Relaxed structures: P-6m2 WN(0001) on Fm-3m CoSi2(111)

12 cells of WN(0001) on 7 of CoSi2(111), with [10-10] along [2-31]; the film is strained by +0.8% and +0.8% in the plane and −0.4% along its normal. The learned potential PET-MAD placed the film on the substrate, for up to three pairs of terminations. DFT then relaxed up to 6 Å on each side of the interface, with the rest of the substrate held and the rest of the film rigid, and the same atoms of each slab alone.

The interface (28 Co, 48 N, 56 Si and 48 W atoms), relaxed in r2SCAN+rVV10:
180
Lattice="-1.8766 9.7513 0 -7.5065 -6.5009 0 0 0 35.84" pbc="T T F"
Si -7.512 -4.333 6.788
Si -5.635 -1.082 6.788
Si -1.882 -1.083 6.788
Si -7.512 2.168 6.788
Si -3.759 2.168 6.788
Si -5.635 5.418 6.788
Si -1.882 5.418 6.788
Co -5.634 -3.252 7.405
Co -7.511 -0.002 7.405
Co -3.757 -0.002 7.405
Co -0.004 -0.002 7.405
Co -5.634 3.248 7.405
Co -1.881 3.248 7.405
Co -3.757 6.499 7.405
Si -7.51 -2.167 8.182
Si -3.757 -2.167 8.182
Si -5.634 1.083 8.182
Si -1.881 1.083 8.182
Si -7.51 4.333 8.182
Si -3.757 4.333 8.182
Si -1.881 7.584 8.182
Si -5.633 -3.249 9.706
Si -7.509 0.002 9.706
Si -3.756 0.001 9.706
Si -0.003 0.001 9.706
Si -5.633 3.252 9.706
Si -1.879 3.252 9.706
Si -3.756 6.502 9.706
Co -7.513 -2.167 10.479
Co -3.76 -2.167 10.479
Co -5.637 1.084 10.479
Co -1.883 1.084 10.479
Co -7.513 4.334 10.479
Co -3.76 4.334 10.479
Co -1.883 7.585 10.479
Si -7.51 -4.333 11.246
Si -5.633 -1.083 11.246
Si -1.88 -1.083 11.246
Si -7.51 2.168 11.246
Si -3.757 2.168 11.246
Si -5.633 5.418 11.246
Si -1.88 5.418 11.246
Si -3.78 -2.167 12.772
Si -7.5 -2.132 12.773
Si -5.625 1.061 12.77
Si -1.867 1.071 12.769
Si -7.454 4.314 12.771
Si -3.756 4.352 12.776
Si -1.888 7.586 12.771
Co -7.437 -4.312 13.499
Co -7.487 2.13 13.541
Co -3.766 2.168 13.509
Co -5.634 -1.075 13.617
Co -1.904 -1.111 13.568
Co -5.611 5.44 13.594
Co -1.876 5.437 13.563
Si -7.498 -6.489 14.197
Si -1.857 3.24 14.193
Si -3.751 0.015 14.339
Si -5.629 3.261 14.315
Si -5.59 -3.237 14.376
Si -7.534 -0.009 14.385
Si -3.732 6.49 14.396
Si -7.42 -4.327 15.726
Si -3.788 2.155 15.735
Si -5.656 -1.077 15.846
Si -1.842 -1.078 15.794
Si -7.518 2.17 15.771
Si -1.886 5.37 15.821
Si -5.59 5.43 15.859
Co -7.491 -6.471 16.447
Co -1.844 3.103 16.42
Co -5.655 3.288 16.672
Co -5.534 -3.182 16.838
Co -7.591 -0.092 16.838
Co -3.802 0.109 16.751
Co -3.698 6.426 16.951
Si -3.589 -2.007 17.222
Si -5.787 1.163 17.186
Si -3.643 4.115 17.176
Si -1.786 1 17.314
Si -7.652 4.366 17.308
Si -7.642 -2.389 17.357
Si -1.778 7.778 17.355
W -5.62 -0.991 18.489
W -7.492 -6.31 19.154
W -1.845 2.608 19.229
W -2.919 -0.253 19.341
W -4.721 1.857 19.293
W -6.503 -3.531 19.372
W -3.799 -2.967 19.406
W -8.372 -1.245 19.437
W -7.42 1.238 19.361
W -6.491 4.011 19.422
W -3.743 4.723 19.471
W -2.904 7.292 19.451
N -1.532 0.858 20.694
N -6.236 -5.184 20.77
N -8.098 -2.956 20.759
N -2.547 -1.861 20.826
N -9.059 1.916 20.786
N -6.211 2.409 20.79
N -3.396 2.999 20.806
N -5.309 -2.437 20.917
N -7.196 -0.234 20.933
N -4.339 0.328 20.904
N -5.316 5.152 20.919
N -2.484 5.729 20.899
W -7.525 -6.209 22.151
W -6.561 -3.515 22.22
W -8.432 -1.316 22.248
W -5.624 -0.779 22.178
W -2.78 -0.203 22.215
W -7.517 1.385 22.23
W -4.635 1.935 22.215
W -1.857 2.436 22.155
W -6.558 4.086 22.235
W -2.799 7.378 22.24
W -3.772 -2.967 22.252
W -3.749 4.614 22.273
N -6.25 -5.123 23.646
N -8.123 -2.963 23.636
N -2.49 -1.863 23.637
N -6.244 2.467 23.639
N -5.31 -2.413 23.652
N -7.179 -0.238 23.654
N -4.357 0.301 23.659
N -1.542 0.846 23.659
N -9.055 1.933 23.651
N -3.408 3.001 23.666
N -5.308 5.167 23.666
N -2.485 5.718 23.66
W -7.483 -6.203 25.076
W -6.545 -3.494 25.076
W -3.73 -2.953 25.076
W -8.422 -1.327 25.076
W -5.607 -0.786 25.076
W -2.792 -0.244 25.076
W -7.483 1.381 25.076
W -4.668 1.923 25.076
W -1.853 2.465 25.076
W -6.545 4.09 25.076
W -3.73 4.632 25.076
W -2.792 7.34 25.076
N -6.233 -5.12 26.435
N -8.109 -2.953 26.435
N -5.294 -2.412 26.435
N -2.479 -1.87 26.435
N -7.171 -0.245 26.435
N -4.356 0.297 26.435
N -1.541 0.839 26.435
N -9.048 1.922 26.435
N -6.233 2.464 26.435
N -3.418 3.006 26.435
N -5.294 5.173 26.435
N -2.479 5.714 26.435
W -7.485 -6.206 27.978
W -6.547 -3.497 27.978
W -3.732 -2.955 27.978
W -8.423 -1.33 27.978
W -5.608 -0.788 27.978
W -2.793 -0.247 27.978
W -7.485 1.379 27.978
W -4.67 1.92 27.978
W -1.855 2.462 27.978
W -6.547 4.087 27.978
W -3.732 4.629 27.978
W -2.793 7.338 27.978
N -6.236 -5.123 29.097
N -8.113 -2.956 29.097
N -5.298 -2.414 29.097
N -2.483 -1.872 29.097
N -7.174 -0.247 29.097
N -4.359 0.295 29.097
N -1.545 0.836 29.097
N -9.051 1.92 29.097
N -6.236 2.462 29.097
N -3.421 3.003 29.097
N -5.298 5.17 29.097
N -2.483 5.712 29.097

The strained slab of P-6m2 WN(0001) alone (48 N and 48 W atoms), relaxed in r2SCAN+rVV10:
96
Lattice="-1.8766 9.7513 0 -7.5065 -6.5009 0 0 0 23.04" pbc="T T F"
W -7.509 -6.211 6.66
W -6.571 -3.502 6.66
W -3.756 -2.959 6.66
W -8.447 -1.334 6.66
W -5.632 -0.793 6.66
W -2.818 -0.251 6.66
W -7.509 1.374 6.66
W -4.694 1.916 6.66
W -1.879 2.458 6.66
W -6.571 4.083 6.66
W -3.756 4.625 6.66
W -2.817 7.333 6.66
N -6.259 -5.127 8.065
N -8.136 -2.96 8.065
N -5.321 -2.418 8.065
N -2.506 -1.877 8.065
N -7.197 -0.251 8.065
N -4.382 0.29 8.065
N -1.567 0.832 8.065
N -9.074 1.916 8.065
N -6.259 2.457 8.065
N -3.444 2.999 8.065
N -5.32 5.166 8.065
N -2.506 5.708 8.065
W -7.501 -6.213 9.468
W -6.562 -3.504 9.469
W -3.748 -2.963 9.468
W -8.44 -1.337 9.468
W -5.624 -0.796 9.468
W -2.809 -0.254 9.468
W -7.501 1.371 9.468
W -4.686 1.913 9.468
W -1.871 2.454 9.468
W -6.563 4.08 9.468
W -3.748 4.622 9.468
W -2.809 7.33 9.468
N -6.236 -5.134 10.919
N -8.113 -2.967 10.919
N -5.298 -2.425 10.919
N -2.483 -1.884 10.919
N -7.175 -0.259 10.919
N -4.36 0.283 10.919
N -1.545 0.825 10.919
N -9.051 1.908 10.919
N -6.236 2.45 10.919
N -3.421 2.992 10.919
N -5.298 5.159 10.919
N -2.483 5.701 10.919
W -7.485 -6.218 12.336
W -6.547 -3.509 12.336
W -3.732 -2.968 12.336
W -8.423 -1.343 12.336
W -5.608 -0.801 12.336
W -2.793 -0.259 12.336
W -7.485 1.366 12.336
W -4.67 1.908 12.336
W -1.855 2.45 12.336
W -6.547 4.075 12.336
W -3.732 4.617 12.336
W -2.793 7.325 12.336
N -6.234 -5.135 13.694
N -8.111 -2.969 13.694
N -5.296 -2.427 13.694
N -2.481 -1.885 13.694
N -7.173 -0.26 13.694
N -4.358 0.282 13.694
N -1.543 0.824 13.694
N -9.049 1.907 13.694
N -6.234 2.449 13.694
N -3.419 2.991 13.694
N -5.296 5.158 13.694
N -2.481 5.699 13.694
W -7.487 -6.221 15.237
W -6.548 -3.512 15.237
W -3.733 -2.97 15.237
W -8.425 -1.345 15.237
W -5.61 -0.803 15.237
W -2.795 -0.262 15.237
W -7.487 1.363 15.237
W -4.672 1.905 15.237
W -1.857 2.447 15.237
W -6.548 4.072 15.237
W -3.733 4.614 15.237
W -2.795 7.323 15.237
N -6.238 -5.138 16.356
N -8.114 -2.971 16.356
N -5.299 -2.429 16.356
N -2.484 -1.887 16.356
N -7.176 -0.262 16.356
N -4.361 0.28 16.356
N -1.546 0.821 16.356
N -9.053 1.905 16.356
N -6.238 2.446 16.356
N -3.423 2.988 16.356
N -5.299 5.155 16.356
N -2.484 5.697 16.356
